Relaxed structures: P-3m1 MgCl2(0001) on C2/c ZnSiO3(100)

9 cells of MgCl2(0001) on 2 of ZnSiO3(100), with [2-1-10] along [01-1]; the film is strained by −2.5% and −3.0% in the plane and +3.2% along its normal. The learned potential PET-MAD placed the film on the substrate, for up to three pairs of terminations. DFT then relaxed up to 6 Å on each side of the interface, with the rest of the substrate held and the rest of the film rigid, and the same atoms of each slab alone.

The interface (72 Cl, 36 Mg, 96 O, 32 Si and 32 Zn atoms), relaxed in r2SCAN+rVV10:
268
Lattice="5.2836 9.1084 0 -5.2836 9.1084 0 0 0 53.76" pbc="T T F"
Zn -0.111 0.915 6.92
Zn -0.111 10.023 6.92
O -1.827 6.562 7.212
O 3.457 6.562 7.212
O 0.855 2.437 7.251
Zn 0.038 6.565 7.252
O 0.855 11.545 7.251
Zn 0.038 15.673 7.252
O -1.907 9.926 7.396
O 3.377 9.926 7.396
O -1.237 4.088 7.538
O 1.326 5.003 7.497
O -4.587 8.326 7.451
O 0.697 8.326 7.451
O -1.237 13.196 7.538
O 1.326 14.111 7.497
Si 0.297 3.71 7.979
Si -2.329 5.248 7.951
Si 2.955 5.248 7.951
Si 0.297 12.818 7.979
Si -1.974 9.902 8.976
Si 3.31 9.902 8.976
Si -4.579 8.4 9.091
Si 0.705 8.4 9.091
O -0.45 9.472 9.544
O 4.833 9.472 9.544
O 0.362 3.775 9.616
O -2.328 5.303 9.592
O 2.956 5.303 9.592
O 0.28 6.927 9.648
O -3.085 8.814 9.556
O 2.199 8.814 9.556
O 0.362 12.884 9.616
O 0.28 16.036 9.648
O -2.355 11.279 9.74
O 2.929 11.279 9.74
Zn 1.35 2.385 10.749
Zn -1.308 6.663 10.721
Zn 1.35 11.494 10.749
Zn -1.308 15.772 10.721
Zn -1.284 3.555 10.752
Zn 1.368 5.464 10.789
Zn -1.284 12.663 10.752
Zn 1.368 14.573 10.789
O -0.184 2.204 11.867
O -0.291 5.326 11.884
O -2.826 6.904 11.867
O 2.458 6.904 11.867
O -0.184 11.312 11.867
O -2.933 12.891 11.884
O 2.351 12.891 11.884
O -0.291 14.434 11.884
O -4.602 8.853 12.055
O 0.682 8.853 12.055
O -1.96 9.364 12.055
O 3.324 9.364 12.055
Si -3.135 8.335 12.547
Si 2.149 8.335 12.547
Si -0.493 9.882 12.547
Si 4.79 9.882 12.547
Si -0.296 5.328 13.515
Si -2.938 12.889 13.515
Si 2.346 12.889 13.515
Si -0.296 14.436 13.515
O -1.471 4.299 14.008
O 1.171 4.809 14.008
O -1.471 13.407 14.008
O 1.171 13.918 14.008
O -0.605 6.758 14.195
O -3.141 8.337 14.179
O 2.143 8.337 14.179
O -0.499 9.88 14.179
O 4.785 9.88 14.179
O -3.247 11.459 14.195
O 2.037 11.459 14.195
O -0.605 15.867 14.195
Zn 0.477 2.155 15.298
Zn -2.165 6.954 15.298
Zn 3.119 6.954 15.298
Zn 0.477 8.162 15.298
Zn -2.165 10.055 15.298
Zn 3.119 10.055 15.298
Zn 0.477 11.263 15.298
Zn 0.477 17.27 15.298
O -1.083 2.35 16.401
O -3.725 6.758 16.401
O 1.559 6.758 16.401
O -1.19 8.337 16.418
O 4.094 8.337 16.418
O -3.831 9.88 16.418
O 1.452 9.88 16.418
O -1.083 11.459 16.401
O 2.425 4.299 16.588
O -0.217 4.809 16.588
O 2.425 13.407 16.588
O -0.217 13.918 16.588
Si -1.392 3.781 17.081
Si 1.25 5.328 17.081
Si -1.392 12.889 17.081
Si 1.25 14.436 17.081
Si -1.195 8.335 18.049
Si 4.089 8.335 18.049
Si -3.837 9.882 18.049
Si 1.447 9.882 18.049
O -5.012 8.853 18.541
O 0.272 8.853 18.541
O -2.37 9.364 18.541
O 2.913 9.364 18.541
O -1.391 3.767 18.715
O 1.262 5.308 18.712
O -1.494 6.889 18.691
O 3.779 6.905 18.736
O 1.163 11.32 18.727
O -1.387 12.904 18.715
O 1.243 14.418 18.713
O 1.14 2.195 18.751
Zn -0.402 5.502 19.816
Zn -3.036 6.714 19.789
Zn -0.373 11.551 19.824
Zn 2.23 12.751 19.808
Zn -0.419 14.625 19.841
Zn -0.401 2.436 19.878
Zn 2.251 6.662 19.874
Zn -3.053 12.723 19.857
O 0.69 16.048 20.849
O -2.072 5.345 20.92
O 0.653 6.868 20.888
O -1.928 11.322 20.887
O 0.57 3.786 20.987
O 1.459 9.313 21.033
O 3.281 11.278 20.963
O 0.639 12.892 21.018
O -2.03 14.402 21.018
O -1.159 8.82 21.064
O 4.114 8.769 21.066
O -3.792 9.429 21.141
Si 2.916 9.799 21.518
Si 0.338 17.447 21.547
Si 0.304 8.257 21.62
Si -2.283 9.91 21.555
Si -1.986 5.51 22.545
Si 0.542 3.876 22.638
Si 0.68 12.911 22.648
Si -2.046 14.34 22.669
O -0.491 5.101 23.014
O 2.072 4.169 23.112
O 2.247 13.409 23.103
O -2.434 6.861 23.173
O 0.297 8.318 23.215
O 2.961 9.831 23.156
O -2.218 9.982 23.202
O -0.556 13.821 23.165
O 0.299 17.416 23.184
O -0.081 2.596 23.372
O 2.91 6.6 23.399
O 0.738 11.518 23.417
Zn 3.325 11.721 23.369
Zn -0.289 10.027 23.633
Zn 3.72 8.18 23.721
Zn -3.165 8.415 23.783
Cl 0.983 1.971 26.237
Cl -0.794 5.038 26.204
Cl 2.732 5.035 26.232
Cl -2.592 8.094 26.225
Cl 0.983 8.068 26.217
Cl 4.474 8.084 26.235
Cl -0.814 11.067 26.216
Cl 2.74 11.114 26.2
Cl 0.966 14.169 26.21
Mg 0.973 4.019 27.581
Mg -0.752 7.033 27.596
Mg 2.697 7.033 27.636
Mg 0.97 10.075 27.615
Mg 4.502 10.135 27.644
Mg -0.798 13.147 27.581
Mg 2.735 13.154 27.59
Mg -2.579 10.127 27.684
Mg 0.955 16.129 27.673
Cl -0.797 3.033 29.035
Cl -2.537 6.061 29.028
Cl -0.804 9.062 29.021
Cl 2.736 9.09 29.03
Cl -2.541 12.138 29.049
Cl 0.967 12.12 28.991
Cl -0.804 15.155 29.049
Cl 0.961 6.032 29.051
Cl -4.331 9.063 29.052
Cl 0.972 1.995 32.177
Cl -0.79 5.031 32.177
Cl 2.733 5.031 32.177
Cl -2.551 8.067 32.177
Cl 0.972 8.067 32.177
Cl 4.494 8.067 32.177
Cl -0.79 11.103 32.177
Cl 2.733 11.103 32.177
Cl 0.972 14.139 32.177
Mg 0.972 4.021 33.583
Mg -0.789 7.057 33.583
Mg 2.733 7.057 33.583
Mg -2.551 10.093 33.583
Mg 0.972 10.093 33.583
Mg 4.494 10.093 33.583
Mg -0.789 13.129 33.583
Mg 2.733 13.129 33.583
Mg 0.972 16.166 33.583
Cl -0.79 3.01 34.987
Cl -2.551 6.046 34.987
Cl 0.971 6.046 34.987
Cl -4.312 9.082 34.987
Cl -0.79 9.082 34.987
Cl 2.732 9.082 34.987
Cl -2.551 12.118 34.987
Cl 0.971 12.118 34.987
Cl -0.79 15.154 34.987
Cl 0.972 1.995 38.209
Cl -0.79 5.031 38.209
Cl 2.733 5.031 38.209
Cl -2.551 8.067 38.209
Cl 0.972 8.067 38.209
Cl 4.494 8.067 38.209
Cl -0.79 11.103 38.209
Cl 2.733 11.103 38.209
Cl 0.972 14.139 38.209
Mg 0.972 4.021 39.614
Mg -0.789 7.057 39.614
Mg 2.733 7.057 39.614
Mg -2.551 10.093 39.614
Mg 0.972 10.093 39.614
Mg 4.494 10.093 39.614
Mg -0.789 13.129 39.614
Mg 2.733 13.129 39.614
Mg 0.972 16.166 39.614
Cl -0.79 3.01 41.019
Cl -2.551 6.046 41.019
Cl 0.971 6.046 41.019
Cl -4.312 9.082 41.019
Cl -0.79 9.082 41.019
Cl 2.732 9.082 41.019
Cl -2.551 12.118 41.019
Cl 0.971 12.118 41.019
Cl -0.79 15.154 41.019
Cl 0.964 2.005 44.086
Cl -0.798 5.041 44.086
Cl 2.725 5.041 44.086
Cl -2.559 8.077 44.086
Cl 0.964 8.077 44.086
Cl 4.486 8.077 44.086
Cl -0.798 11.113 44.086
Cl 2.725 11.113 44.086
Cl 0.964 14.149 44.086
Mg 0.963 4.034 45.491
Mg -0.798 7.07 45.491
Mg 2.725 7.07 45.491
Mg -2.559 10.106 45.491
Mg 0.963 10.106 45.491
Mg 4.486 10.106 45.491
Mg -0.798 13.142 45.491
Mg 2.724 13.142 45.491
Mg 0.963 16.178 45.491
Cl -0.798 3.02 46.903
Cl -2.559 6.056 46.903
Cl 0.964 6.056 46.903
Cl -4.32 9.093 46.903
Cl -0.798 9.093 46.903
Cl 2.725 9.093 46.903
Cl -2.559 12.129 46.903
Cl 0.964 12.129 46.903
Cl -0.798 15.165 46.903

The strained slab of P-3m1 MgCl2(0001) alone (72 Cl and 36 Mg atoms), relaxed in r2SCAN+rVV10:
108
Lattice="5.2836 9.1084 0 -5.2836 9.1084 0 0 0 34.56" pbc="T T F"
Cl 0.988 1.957 6.953
Cl -0.773 4.993 6.953
Cl 2.748 4.993 6.955
Cl -2.535 8.028 6.954
Cl 0.988 8.029 6.954
Cl 4.51 8.03 6.953
Cl -0.773 11.066 6.953
Cl 2.748 11.067 6.952
Cl 0.989 14.101 6.954
Mg 0.986 3.984 8.367
Mg -0.775 7.02 8.366
Mg 2.748 7.021 8.368
Mg -2.536 10.057 8.366
Mg 0.987 10.057 8.366
Mg 4.509 10.057 8.366
Mg -0.775 13.093 8.367
Mg 2.748 13.093 8.367
Mg 0.986 16.129 8.367
Cl -0.774 2.974 9.77
Cl -2.535 6.009 9.769
Cl 0.988 6.008 9.77
Cl -4.296 9.045 9.769
Cl -0.774 9.044 9.768
Cl 2.749 9.045 9.769
Cl -2.535 12.081 9.769
Cl 0.988 12.081 9.769
Cl -0.774 15.117 9.77
Cl 0.987 1.964 12.882
Cl -0.774 5.001 12.882
Cl 2.748 5.001 12.882
Cl -2.535 8.037 12.882
Cl 0.987 8.037 12.882
Cl 4.509 8.037 12.882
Cl -0.774 11.073 12.882
Cl 2.748 11.073 12.882
Cl 0.987 14.109 12.882
Mg 0.987 3.991 14.288
Mg -0.774 7.027 14.288
Mg 2.748 7.027 14.288
Mg -2.535 10.063 14.288
Mg 0.987 10.063 14.288
Mg 4.51 10.063 14.288
Mg -0.774 13.099 14.288
Mg 2.748 13.099 14.288
Mg 0.987 16.135 14.288
Cl -0.775 2.98 15.693
Cl -2.536 6.016 15.693
Cl 0.987 6.016 15.693
Cl -4.297 9.052 15.693
Cl -0.775 9.052 15.693
Cl 2.748 9.052 15.693
Cl -2.536 12.088 15.693
Cl 0.986 12.088 15.693
Cl -0.775 15.124 15.693
Cl 0.987 1.964 18.914
Cl -0.774 5.001 18.914
Cl 2.748 5.001 18.914
Cl -2.535 8.037 18.914
Cl 0.987 8.037 18.914
Cl 4.509 8.037 18.914
Cl -0.774 11.073 18.914
Cl 2.748 11.073 18.914
Cl 0.987 14.109 18.914
Mg 0.987 3.991 20.319
Mg -0.774 7.027 20.319
Mg 2.748 7.027 20.319
Mg -2.535 10.063 20.319
Mg 0.987 10.063 20.319
Mg 4.51 10.063 20.319
Mg -0.774 13.099 20.319
Mg 2.748 13.099 20.319
Mg 0.987 16.135 20.319
Cl -0.775 2.98 21.724
Cl -2.536 6.016 21.724
Cl 0.987 6.016 21.724
Cl -4.297 9.052 21.724
Cl -0.775 9.052 21.724
Cl 2.748 9.052 21.724
Cl -2.536 12.088 21.724
Cl 0.986 12.088 21.724
Cl -0.775 15.124 21.724
Cl 0.979 1.974 24.791
Cl -0.782 5.01 24.791
Cl 2.74 5.01 24.791
Cl -2.544 8.047 24.791
Cl 0.979 8.047 24.791
Cl 4.501 8.047 24.791
Cl -0.782 11.083 24.791
Cl 2.74 11.083 24.791
Cl 0.979 14.119 24.791
Mg 0.979 4.003 26.196
Mg -0.783 7.04 26.196
Mg 2.74 7.04 26.196
Mg -2.544 10.076 26.196
Mg 0.979 10.076 26.196
Mg 4.501 10.076 26.196
Mg -0.783 13.112 26.196
Mg 2.74 13.112 26.196
Mg 0.979 16.148 26.196
Cl -0.782 2.99 27.608
Cl -2.544 6.026 27.608
Cl 0.979 6.026 27.608
Cl -4.305 9.062 27.608
Cl -0.782 9.062 27.608
Cl 2.74 9.062 27.608
Cl -2.544 12.098 27.608
Cl 0.979 12.098 27.608
Cl -0.782 15.135 27.608
